Relaxed surfaces of IrNiSe2As2 (Pc)

Miller indices refer to the conventional cell with roughly a = 5.9 Å, b = 6.0 Å, c = 6.0 Å, beta = 90.0°. A slab's termination, or an adsorbate's site, needn't be the most stable one. Unless it was free, the lattice is the bulk crystal's, which may come from another functional.

A (100) slab (8 As, 4 Ir, 4 Ni and 8 Se atoms), relaxed in RPBE with the first 12 atoms held:
24
Lattice="6.0152 0 0 0 6.01 0 0 0 24.7087" pbc="T T F"
Se 5.274 2.224 5.896
Se 2.266 3.786 5.896
Ir 3.034 1.53 6.768
Ir 0.027 4.48 6.768
As 0.752 0.786 7.28
As 3.76 5.224 7.28
As 3.837 2.248 8.891
As 0.829 3.762 8.891
Ni 0.089 1.528 9.584
Ni 3.097 4.482 9.584
Se 2.411 0.773 10.301
Se 5.418 5.237 10.301
Se 5.432 2.195 11.899
Se 2.425 3.815 11.899
Ir 3.117 1.483 12.665
Ir 0.109 4.527 12.665
As 0.853 0.768 13.332
As 3.861 5.242 13.332
As 3.7 2.227 14.984
As 0.693 3.783 14.984
Ni 5.995 1.452 15.458
Ni 2.987 4.558 15.458
Se 2.137 0.702 16.293
Se 5.144 5.308 16.293

A (100) slab (8 As, 4 Ir, 4 Ni and 8 Se atoms), relaxed in RPBE with the first 12 atoms held:
24
Lattice="6.0152 0 0 0 6.01 0 0 0 24.7087" pbc="T T F"
Se 2.154 0.703 5.895
Se 5.162 5.307 5.895
Ni 6.006 1.457 6.726
Ni 2.998 4.553 6.726
As 3.714 2.218 7.218
As 0.707 3.792 7.218
As 0.867 0.788 8.836
As 3.875 5.222 8.836
Ir 3.136 1.473 9.541
Ir 0.129 4.537 9.541
Se 5.46 2.2 10.301
Se 2.453 3.81 10.301
Se 2.436 0.784 11.902
Se 5.444 5.226 11.902
Ni 0.134 1.528 12.613
Ni 3.142 4.482 12.613
As 3.892 2.262 13.291
As 0.884 3.748 13.291
As 0.81 0.784 14.912
As 3.817 5.226 14.912
Ir 3.092 1.533 15.418
Ir 0.084 4.477 15.418
Se 5.33 2.224 16.292
Se 2.322 3.786 16.292

A (100) slab with H added as an adsorbate (8 As, 1 H, 4 Ir, 4 Ni and 8 Se atoms), relaxed in RPBE with the first 12 atoms held:
25
Lattice="0 6.01 0 -6.0152 0 0 0 0 24.7087" pbc="T T F"
Se -3.861 0.703 5.895
Se -0.854 5.307 5.895
Ni -0.009 1.457 6.726
Ni -3.017 4.553 6.726
As -2.301 2.218 7.218
As -5.308 3.792 7.218
As -5.148 0.788 8.836
As -2.14 5.222 8.836
Ir -2.879 1.473 9.541
Ir -5.886 4.537 9.541
Se -0.555 2.2 10.301
Se -3.562 3.81 10.301
Se -3.551 0.772 11.913
Se -0.535 5.205 11.921
Ni -5.836 1.518 12.614
Ni -2.859 4.473 12.617
As -2.092 2.265 13.304
As -5.099 3.731 13.314
As -5.199 0.826 14.978
As -2.185 5.262 14.962
Ir -2.907 1.589 15.429
Ir -5.931 4.548 15.526
Se -0.669 2.276 16.319
Se -3.655 3.848 16.366
H -0.288 5.117 16.997

A (100) slab with H added as an adsorbate (8 As, 1 H, 4 Ir, 4 Ni and 8 Se atoms), relaxed in RPBE with the first 12 atoms held:
25
Lattice="0 6.01 0 -6.0152 0 0 0 0 24.7087" pbc="T T F"
Se -0.741 2.224 5.896
Se -3.749 3.786 5.896
Ir -2.981 1.53 6.768
Ir -5.989 4.48 6.768
As -5.263 0.786 7.28
As -2.255 5.224 7.28
As -2.178 2.248 8.891
As -5.186 3.762 8.891
Ni -5.926 1.528 9.584
Ni -2.918 4.482 9.584
Se -3.604 0.773 10.301
Se -0.597 5.237 10.301
Se -0.576 2.197 11.895
Se -3.585 3.815 11.903
Ir -2.901 1.484 12.661
Ir -5.896 4.531 12.655
As -2.135 5.25 13.312
As -5.181 0.791 13.364
As -2.302 2.248 14.966
As -5.287 3.834 14.98
Ni -5.993 1.535 15.521
Ni -2.977 4.595 15.458
Se -0.815 5.338 16.286
Se -3.787 0.755 16.352
H -0.319 2.089 16.859

A (100) slab with S added as an adsorbate (8 As, 4 Ir, 4 Ni, 1 S and 8 Se atoms), relaxed in RPBE with the first 12 atoms held:
25
Lattice="0 6.01 0 -6.0152 0 0 0 0 24.7087" pbc="T T F"
Se -0.741 2.224 5.896
Se -3.749 3.786 5.896
Ir -2.981 1.53 6.768
Ir -5.989 4.48 6.768
As -5.263 0.786 7.28
As -2.255 5.224 7.28
As -2.178 2.248 8.891
As -5.186 3.762 8.891
Ni -5.926 1.528 9.584
Ni -2.918 4.482 9.584
Se -3.604 0.773 10.301
Se -0.597 5.237 10.301
Se -0.564 2.201 11.897
Se -3.572 3.808 11.894
Ir -2.878 1.46 12.636
Ir -5.907 4.536 12.697
As -5.127 0.793 13.36
As -2.166 5.208 13.368
As -2.2 2.087 14.942
As -5.21 3.7 14.916
Ni -5.851 1.462 15.513
Ni -2.995 4.379 15.482
Se -3.705 0.59 16.312
Se -0.951 4.391 16.733
S -0.525 0.467 17.404

A (100) slab with S added as an adsorbate (8 As, 4 Ir, 4 Ni, 1 S and 8 Se atoms), relaxed in RPBE with the first 12 atoms held:
25
Lattice="0 6.01 0 -6.0152 0 0 0 0 24.7087" pbc="T T F"
Se -3.861 0.703 5.895
Se -0.854 5.307 5.895
Ni -0.009 1.457 6.726
Ni -3.017 4.553 6.726
As -2.301 2.218 7.218
As -5.308 3.792 7.218
As -5.148 0.788 8.836
As -2.14 5.222 8.836
Ir -2.879 1.473 9.541
Ir -5.886 4.537 9.541
Se -0.555 2.2 10.301
Se -3.562 3.81 10.301
Se -0.532 5.24 11.947
Se -3.501 0.788 11.976
Ni -2.84 4.446 12.489
Ni -5.769 1.596 12.659
As -2.016 2.353 13.33
As -5.031 3.83 13.343
As -4.952 0.997 14.972
Ir -5.612 4.671 15.528
Ir -2.692 1.835 15.55
As -1.843 5.593 15.779
Se -0.387 2.44 16.403
Se -3.504 3.934 16.52
S -0.578 5.528 17.629

A (100) slab with S added as an adsorbate (8 As, 4 Ir, 4 Ni, 1 S and 8 Se atoms), relaxed in RPBE with the first 12 atoms held:
25
Lattice="0 6.01 0 -6.0152 0 0 0 0 24.7087" pbc="T T F"
Se -0.741 2.224 5.896
Se -3.749 3.786 5.896
Ir -2.981 1.53 6.768
Ir -5.989 4.48 6.768
As -5.263 0.786 7.28
As -2.255 5.224 7.28
As -2.178 2.248 8.891
As -5.186 3.762 8.891
Ni -5.926 1.528 9.584
Ni -2.918 4.482 9.584
Se -3.604 0.773 10.301
Se -0.597 5.237 10.301
Se -0.583 2.199 11.899
Se -3.574 3.825 11.886
Ir -2.894 1.49 12.654
Ir -5.914 4.535 12.691
As -5.156 0.767 13.348
As -2.151 5.257 13.347
As -5.008 3.567 14.794
As -2.253 2.233 14.948
Ni -5.965 1.432 15.464
Ni -2.924 4.551 15.461
Se -3.814 0.739 16.255
Se -1.124 5.663 16.723
S -5.621 4.003 16.96

A (100) slab with S added as an adsorbate (8 As, 4 Ir, 4 Ni, 1 S and 8 Se atoms), relaxed in RPBE with the first 12 atoms held:
25
Lattice="0 6.01 0 -6.0152 0 0 0 0 24.7087" pbc="T T F"
Se -0.741 2.224 5.896
Se -3.749 3.786 5.896
Ir -2.981 1.53 6.768
Ir -5.989 4.48 6.768
As -5.263 0.786 7.28
As -2.255 5.224 7.28
As -2.178 2.248 8.891
As -5.186 3.762 8.891
Ni -5.926 1.528 9.584
Ni -2.918 4.482 9.584
Se -3.604 0.773 10.301
Se -0.597 5.237 10.301
Se -0.579 2.199 11.891
Se -3.582 3.811 11.897
Ir -2.896 1.477 12.695
Ir -5.894 4.525 12.656
As -5.167 0.765 13.312
As -2.142 5.233 13.338
As -2.205 2.296 14.948
As -5.28 3.792 14.976
Ni -6.014 1.462 15.444
Ni -2.947 4.538 15.465
Se -3.83 0.7 16.243
Se -0.809 5.294 16.308
S -3.818 0.927 18.34
